Relaxed structures from a DFT study of the reaction Sn (second layer) + Si (top layer) → Sn (top layer) + Si (second layer) (direct exchange between the top two layers; the two bonded atoms swap places directly, with no adatom or vacancy to help) on clean Si(001)-2×1, strained by +3.0% in its plane

They can include metastable forms and reference structures, such as a clean host or a free molecule. Learned potentials proposed many of the starting structures, and made any amorphous part.

A slab (H32Si111Sn), relaxed in r2SCAN+rVV10 with the first 64 atoms held:
144
Lattice="15.836 0 0 0 15.836 0 0 0 22.5" pbc="T T F"
H 1.98 0.826 6
H 5.939 0.826 6
H 9.898 0.826 6
H 13.857 0.826 6
H 1.98 3.134 6
H 5.939 3.134 6
H 9.898 3.134 6
H 13.857 3.134 6
H 1.98 4.785 6
H 5.939 4.785 6
H 9.898 4.785 6
H 13.857 4.785 6
H 1.98 7.093 6
H 5.939 7.093 6
H 9.898 7.093 6
H 13.857 7.093 6
H 1.98 8.743 6
H 5.939 8.743 6
H 9.898 8.743 6
H 13.857 8.743 6
H 1.98 11.052 6
H 5.939 11.052 6
H 9.898 11.052 6
H 13.857 11.052 6
H 1.98 12.703 6
H 5.939 12.703 6
H 9.898 12.703 6
H 13.857 12.703 6
H 1.98 15.011 6
H 5.939 15.011 6
H 9.898 15.011 6
H 13.857 15.011 6
Si 1.98 1.98 6.943
Si 5.939 1.98 6.943
Si 9.898 1.98 6.943
Si 13.857 1.98 6.943
Si 1.98 5.939 6.943
Si 5.939 5.939 6.943
Si 9.898 5.939 6.943
Si 13.857 5.939 6.943
Si 1.98 9.898 6.943
Si 5.939 9.898 6.943
Si 9.898 9.898 6.943
Si 13.857 9.898 6.943
Si 1.98 13.857 6.943
Si 5.939 13.857 6.943
Si 9.898 13.857 6.943
Si 13.857 13.857 6.943
Si 0 1.98 8.273
Si 3.959 1.98 8.273
Si 7.918 1.98 8.273
Si 11.877 1.98 8.273
Si 0 5.939 8.273
Si 3.959 5.939 8.273
Si 7.918 5.939 8.273
Si 11.877 5.939 8.273
Si 0 9.898 8.273
Si 3.959 9.898 8.273
Si 7.918 9.898 8.273
Si 11.877 9.898 8.273
Si 0 13.857 8.273
Si 3.959 13.857 8.273
Si 7.918 13.857 8.273
Si 11.877 13.857 8.273
Si 3.977 0.002 9.605
Si 7.859 0.001 9.598
Si 11.895 -0.001 9.599
Si 15.781 -0.001 9.593
Si 4.011 3.955 9.593
Si 7.904 3.963 9.612
Si 11.937 3.957 9.598
Si 15.815 3.958 9.6
Si 3.961 7.925 9.596
Si 7.856 7.913 9.606
Si 11.89 7.919 9.602
Si 15.769 7.919 9.594
Si 4.026 11.876 9.6
Si 7.908 11.876 9.605
Si 11.942 11.877 9.595
Si 15.829 11.878 9.599
Si 1.949 0.002 10.822
Si 2.003 3.958 10.818
Si 9.938 3.953 10.832
Si 1.936 7.925 10.819
Si 9.869 7.901 10.831
Si 2.019 11.879 10.822
Si 9.938 11.866 10.822
Si 9.869 15.831 10.816
Si 5.916 0.007 11.043
Si 5.949 3.952 11.032
Si 13.88 3.961 11.04
Si 5.891 7.932 11.029
Si 13.827 7.916 11.036
Si 5.972 11.876 11.043
Si 13.892 11.881 11.027
Si 13.838 15.831 11.024
Si 1.982 1.982 12.107
Si 9.914 1.967 12.111
Si 1.927 5.941 12.092
Si 9.948 5.924 12.12
Si 1.981 9.901 12.108
Si 9.908 9.885 12.111
Si 1.985 13.859 12.107
Si 9.906 13.85 12.105
Si 5.95 1.986 12.443
Si 13.868 1.968 12.408
Si 5.785 5.941 12.376
Si 13.845 5.942 12.436
Si 5.95 9.899 12.442
Si 13.867 9.904 12.408
Si 5.944 13.86 12.426
Si 13.865 13.857 12.414
Si 0.129 1.876 13.619
Si 8.078 1.853 13.639
Si 3.83 2.084 13.63
Si 11.78 2.062 13.619
Si 3.742 5.836 13.61
Si 0.106 6.04 13.626
Si 0.127 9.805 13.621
Si 8.077 9.853 13.646
Si 3.831 9.999 13.633
Si 11.774 9.998 13.613
Si 3.835 13.762 13.627
Si 11.763 13.754 13.618
Si 0.133 13.957 13.621
Si 8.052 13.978 13.629
Si 11.76 5.839 13.664
Sn 7.946 6.097 13.84
Si 2.949 0.003 14.333
Si 0.993 3.958 14.331
Si 2.919 7.93 14.332
Si 1.011 11.88 14.333
Si 8.954 11.927 14.313
Si 10.886 15.828 14.336
Si 10.897 7.948 14.377
Si 9.009 3.848 14.48
Si 0.725 0 14.981
Si 11.261 3.917 15.032
Si 3.214 3.96 14.991
Si 0.7 7.924 14.982
Si 3.234 11.882 14.986
Si 11.179 11.879 14.989
Si 8.655 15.824 15.011
Si 8.729 8.165 15.227

A slab (H32Si111Sn), relaxed in r2SCAN+rVV10 with the first 64 atoms held:
144
Lattice="15.836 0 0 0 15.836 0 0 0 22.5" pbc="T T F"
H 1.98 0.826 6
H 5.939 0.826 6
H 9.898 0.826 6
H 13.857 0.826 6
H 1.98 3.134 6
H 5.939 3.134 6
H 9.898 3.134 6
H 13.857 3.134 6
H 1.98 4.785 6
H 5.939 4.785 6
H 9.898 4.785 6
H 13.857 4.785 6
H 1.98 7.093 6
H 5.939 7.093 6
H 9.898 7.093 6
H 13.857 7.093 6
H 1.98 8.743 6
H 5.939 8.743 6
H 9.898 8.743 6
H 13.857 8.743 6
H 1.98 11.052 6
H 5.939 11.052 6
H 9.898 11.052 6
H 13.857 11.052 6
H 1.98 12.703 6
H 5.939 12.703 6
H 9.898 12.703 6
H 13.857 12.703 6
H 1.98 15.011 6
H 5.939 15.011 6
H 9.898 15.011 6
H 13.857 15.011 6
Si 1.98 1.98 6.943
Si 5.939 1.98 6.943
Si 9.898 1.98 6.943
Si 13.857 1.98 6.943
Si 1.98 5.939 6.943
Si 5.939 5.939 6.943
Si 9.898 5.939 6.943
Si 13.857 5.939 6.943
Si 1.98 9.898 6.943
Si 5.939 9.898 6.943
Si 9.898 9.898 6.943
Si 13.857 9.898 6.943
Si 1.98 13.857 6.943
Si 5.939 13.857 6.943
Si 9.898 13.857 6.943
Si 13.857 13.857 6.943
Si 0 1.98 8.273
Si 3.959 1.98 8.273
Si 7.918 1.98 8.273
Si 11.877 1.98 8.273
Si 0 5.939 8.273
Si 3.959 5.939 8.273
Si 7.918 5.939 8.273
Si 11.877 5.939 8.273
Si 0 9.898 8.273
Si 3.959 9.898 8.273
Si 7.918 9.898 8.273
Si 11.877 9.898 8.273
Si 0 13.857 8.273
Si 3.959 13.857 8.273
Si 7.918 13.857 8.273
Si 11.877 13.857 8.273
Si 4.018 0 9.593
Si 7.904 0 9.599
Si 11.942 0 9.592
Si 15.823 0 9.601
Si 3.968 3.957 9.598
Si 7.86 3.962 9.602
Si 11.892 3.961 9.605
Si 15.776 3.958 9.594
Si 4.022 7.918 9.601
Si 7.907 7.918 9.609
Si 11.934 7.918 9.606
Si 15.821 7.918 9.602
Si 3.968 11.879 9.598
Si 7.86 11.874 9.602
Si 11.892 11.875 9.605
Si 15.776 11.878 9.593
Si 2.014 0 10.82
Si 9.935 0 10.809
Si 1.944 3.957 10.82
Si 9.867 3.969 10.834
Si 2.013 7.919 10.82
Si 9.928 7.918 10.842
Si 1.943 11.879 10.82
Si 9.867 11.867 10.834
Si 5.961 0 11.027
Si 13.886 0 11.032
Si 5.904 3.951 11.026
Si 13.835 3.957 11.029
Si 5.97 7.918 11.043
Si 13.885 7.918 11.038
Si 5.904 11.884 11.026
Si 13.835 11.878 11.03
Si 1.98 1.978 12.106
Si 9.905 1.974 12.099
Si 1.976 5.938 12.103
Si 9.901 5.939 12.144
Si 1.976 9.899 12.104
Si 9.901 9.896 12.145
Si 1.98 13.857 12.105
Si 9.905 13.862 12.099
Si 5.935 1.973 12.415
Si 13.859 1.979 12.415
Si 5.923 5.923 12.415
Si 13.856 5.93 12.417
Si 5.924 9.913 12.415
Si 13.857 9.906 12.416
Si 5.934 13.863 12.415
Si 13.859 13.857 12.416
Si 3.83 1.877 13.624
Si 11.754 1.889 13.613
Si 8.046 2.047 13.606
Si 0.128 2.075 13.621
Si 8.013 5.726 13.613
Si 0.126 5.839 13.62
Si 3.823 6.033 13.62
Si 3.824 9.804 13.621
Si 0.125 9.998 13.621
Si 8.013 10.109 13.613
Si 0.128 13.759 13.621
Si 8.046 13.789 13.606
Si 11.754 13.949 13.613
Si 3.83 13.958 13.623
Si 11.778 6.063 13.665
Si 11.779 9.774 13.664
Si 1.01 -0.001 14.333
Si 8.938 0 14.317
Si 2.947 3.954 14.332
Si 10.882 3.977 14.325
Si 1.004 7.919 14.331
Si 2.945 11.882 14.333
Si 10.883 11.86 14.324
Sn 8.943 7.918 14.641
Si 3.235 0 14.985
Si 11.163 0.001 14.977
Si 8.649 3.895 14.974
Si 0.723 3.957 14.975
Si 3.231 7.918 14.973
Si 0.721 11.879 14.98
Si 8.651 11.94 14.972
Si 11.523 7.918 15.197

A slab (H32Si111Sn), relaxed in r2SCAN+rVV10 with the first 64 atoms held:
144
Lattice="15.836 0 0 0 15.836 0 0 0 22.5" pbc="T T F"
H 1.98 0.826 6
H 5.939 0.826 6
H 9.898 0.826 6
H 13.857 0.826 6
H 1.98 3.134 6
H 5.939 3.134 6
H 9.898 3.134 6
H 13.857 3.134 6
H 1.98 4.785 6
H 5.939 4.785 6
H 9.898 4.785 6
H 13.857 4.785 6
H 1.98 7.093 6
H 5.939 7.093 6
H 9.898 7.093 6
H 13.857 7.093 6
H 1.98 8.743 6
H 5.939 8.743 6
H 9.898 8.743 6
H 13.857 8.743 6
H 1.98 11.052 6
H 5.939 11.052 6
H 9.898 11.052 6
H 13.857 11.052 6
H 1.98 12.703 6
H 5.939 12.703 6
H 9.898 12.703 6
H 13.857 12.703 6
H 1.98 15.011 6
H 5.939 15.011 6
H 9.898 15.011 6
H 13.857 15.011 6
Si 1.98 1.98 6.943
Si 5.939 1.98 6.943
Si 9.898 1.98 6.943
Si 13.857 1.98 6.943
Si 1.98 5.939 6.943
Si 5.939 5.939 6.943
Si 9.898 5.939 6.943
Si 13.857 5.939 6.943
Si 1.98 9.898 6.943
Si 5.939 9.898 6.943
Si 9.898 9.898 6.943
Si 13.857 9.898 6.943
Si 1.98 13.857 6.943
Si 5.939 13.857 6.943
Si 9.898 13.857 6.943
Si 13.857 13.857 6.943
Si 0 1.98 8.273
Si 3.959 1.98 8.273
Si 7.918 1.98 8.273
Si 11.877 1.98 8.273
Si 0 5.939 8.273
Si 3.959 5.939 8.273
Si 7.918 5.939 8.273
Si 11.877 5.939 8.273
Si 0 9.898 8.273
Si 3.959 9.898 8.273
Si 7.918 9.898 8.273
Si 11.877 9.898 8.273
Si 0 13.857 8.273
Si 3.959 13.857 8.273
Si 7.918 13.857 8.273
Si 11.877 13.857 8.273
Si 4.026 0 9.6
Si 7.908 0.001 9.605
Si 11.942 0 9.595
Si 15.829 -0.001 9.599
Si 3.961 3.952 9.596
Si 7.856 3.964 9.606
Si 11.89 3.958 9.602
Si 15.769 3.958 9.594
Si 4.011 7.922 9.594
Si 7.904 7.914 9.612
Si 11.937 7.92 9.598
Si 15.815 7.919 9.601
Si 3.977 11.875 9.606
Si 7.858 11.876 9.598
Si 11.895 11.878 9.599
Si 15.781 11.878 9.593
Si 9.938 0.012 10.822
Si 1.935 3.951 10.819
Si 9.869 3.976 10.831
Si 2.003 7.92 10.818
Si 9.939 7.924 10.831
Si 1.949 11.875 10.821
Si 9.868 11.882 10.816
Si 2.02 15.833 10.822
Si 5.972 0.001 11.044
Si 5.891 3.945 11.029
Si 13.827 3.96 11.036
Si 5.95 7.926 11.033
Si 13.88 7.916 11.041
Si 5.917 11.87 11.044
Si 13.838 11.881 11.024
Si 13.892 15.832 11.027
Si 1.981 1.975 12.11
Si 9.909 1.993 12.111
Si 1.927 5.936 12.092
Si 9.949 5.953 12.119
Si 1.983 9.896 12.109
Si 9.915 9.91 12.113
Si 1.986 13.854 12.106
Si 9.906 13.864 12.104
Si 5.95 1.978 12.441
Si 13.867 1.972 12.408
Si 5.785 5.936 12.377
Si 13.846 5.934 12.437
Si 5.951 9.891 12.444
Si 13.87 9.909 12.408
Si 5.944 13.853 12.427
Si 13.865 13.855 12.414
Si 3.832 1.877 13.634
Si 11.775 1.877 13.614
Si 8.077 2.022 13.645
Si 0.126 2.072 13.623
Si 0.106 5.836 13.627
Si 3.742 6.041 13.61
Si 3.831 9.793 13.633
Si 11.782 9.818 13.621
Si 0.129 10 13.622
Si 8.079 10.023 13.642
Si 8.053 13.734 13.63
Si 0.133 13.757 13.62
Si 3.834 13.951 13.628
Si 11.763 13.959 13.618
Si 11.761 6.035 13.664
Sn 7.948 5.781 13.84
Si 2.919 3.946 14.331
Si 0.995 7.919 14.332
Si 2.954 11.874 14.339
Si 10.886 11.885 14.338
Si 1.015 15.833 14.332
Si 8.957 15.785 14.311
Si 10.901 3.927 14.382
Si 9.011 8.03 14.484
Si 0.699 3.952 14.986
Si 3.215 7.916 14.995
Si 11.263 7.959 15.029
Si 0.727 11.879 14.978
Si 8.659 11.888 15.013
Si 3.237 15.831 14.991
Si 11.181 15.834 14.994
Si 8.731 3.711 15.224

A slab (H32Si111Sn), relaxed in r2SCAN+rVV10 with the first 64 atoms held:
144
Lattice="15.836 0 0 0 15.836 0 0 0 22.5" pbc="T T F"
H 1.98 0.826 6
H 5.939 0.826 6
H 9.898 0.826 6
H 13.857 0.826 6
H 1.98 3.134 6
H 5.939 3.134 6
H 9.898 3.134 6
H 13.857 3.134 6
H 1.98 4.785 6
H 5.939 4.785 6
H 9.898 4.785 6
H 13.857 4.785 6
H 1.98 7.093 6
H 5.939 7.093 6
H 9.898 7.093 6
H 13.857 7.093 6
H 1.98 8.743 6
H 5.939 8.743 6
H 9.898 8.743 6
H 13.857 8.743 6
H 1.98 11.052 6
H 5.939 11.052 6
H 9.898 11.052 6
H 13.857 11.052 6
H 1.98 12.703 6
H 5.939 12.703 6
H 9.898 12.703 6
H 13.857 12.703 6
H 1.98 15.011 6
H 5.939 15.011 6
H 9.898 15.011 6
H 13.857 15.011 6
Si 1.98 1.98 6.943
Si 5.939 1.98 6.943
Si 9.898 1.98 6.943
Si 13.857 1.98 6.943
Si 1.98 5.939 6.943
Si 5.939 5.939 6.943
Si 9.898 5.939 6.943
Si 13.857 5.939 6.943
Si 1.98 9.898 6.943
Si 5.939 9.898 6.943
Si 9.898 9.898 6.943
Si 13.857 9.898 6.943
Si 1.98 13.857 6.943
Si 5.939 13.857 6.943
Si 9.898 13.857 6.943
Si 13.857 13.857 6.943
Si 0 1.98 8.273
Si 3.959 1.98 8.273
Si 7.918 1.98 8.273
Si 11.877 1.98 8.273
Si 0 5.939 8.273
Si 3.959 5.939 8.273
Si 7.918 5.939 8.273
Si 11.877 5.939 8.273
Si 0 9.898 8.273
Si 3.959 9.898 8.273
Si 7.918 9.898 8.273
Si 11.877 9.898 8.273
Si 0 13.857 8.273
Si 3.959 13.857 8.273
Si 7.918 13.857 8.273
Si 11.877 13.857 8.273
Si 7.91 0.005 9.611
Si 11.934 0.004 9.603
Si 3.976 3.959 9.604
Si 7.854 3.959 9.599
Si 11.889 3.959 9.607
Si 15.78 3.959 9.593
Si 4.017 7.922 9.59
Si 7.91 7.913 9.611
Si 11.934 7.914 9.603
Si 15.825 7.92 9.598
Si 3.97 11.877 9.601
Si 7.855 11.877 9.595
Si 11.891 11.876 9.601
Si 15.774 11.877 9.596
Si 4.018 15.832 9.59
Si 15.825 15.834 9.598
Si 1.948 3.958 10.819
Si 9.858 3.959 10.827
Si 2.014 7.922 10.819
Si 1.943 11.877 10.82
Si 9.862 11.876 10.816
Si 2.015 15.832 10.818
Si 9.936 0.03 10.85
Si 9.937 7.888 10.85
Si 5.912 3.959 11.042
Si 13.838 3.958 11.026
Si 5.957 7.925 11.023
Si 13.89 7.923 11.027
Si 5.907 11.877 11.032
Si 13.829 11.877 11.034
Si 5.957 15.83 11.023
Si 13.889 15.83 11.027
Si 1.982 1.977 12.101
Si 1.982 5.939 12.1
Si 1.979 9.899 12.106
Si 9.899 9.895 12.109
Si 1.98 13.855 12.105
Si 9.897 13.859 12.107
Si 9.88 2.015 12.155
Si 9.88 5.903 12.155
Si 5.929 1.959 12.409
Si 13.874 1.975 12.402
Si 13.875 5.942 12.402
Si 5.929 5.959 12.409
Si 5.935 9.9 12.416
Si 13.86 9.899 12.419
Si 5.935 13.855 12.417
Si 13.859 13.856 12.419
Si 3.83 1.873 13.618
Si 11.791 1.906 13.625
Si 0.134 2.074 13.615
Si 0.134 5.842 13.615
Si 3.829 6.044 13.616
Si 11.792 6.009 13.626
Si 3.83 9.803 13.624
Si 11.755 9.797 13.623
Si 0.128 9.999 13.626
Si 8.04 10.013 13.621
Si 8.041 13.742 13.62
Si 0.128 13.756 13.624
Si 3.83 13.953 13.624
Si 11.752 13.96 13.622
Si 7.997 2.023 13.652
Si 7.997 5.896 13.653
Si 2.957 3.958 14.319
Si 1.013 7.923 14.328
Si 8.917 7.94 14.299
Si 2.95 11.879 14.338
Si 10.879 11.877 14.337
Si 1.015 15.831 14.328
Si 8.919 15.816 14.297
Si 11.014 3.958 14.455
Si 11.148 0.014 14.97
Si 0.734 3.957 14.963
Si 3.235 7.92 14.982
Si 11.149 7.904 14.966
Si 0.722 11.879 14.986
Si 8.651 11.877 14.979
Si 3.238 15.834 14.986
Sn 8.508 3.959 15.469
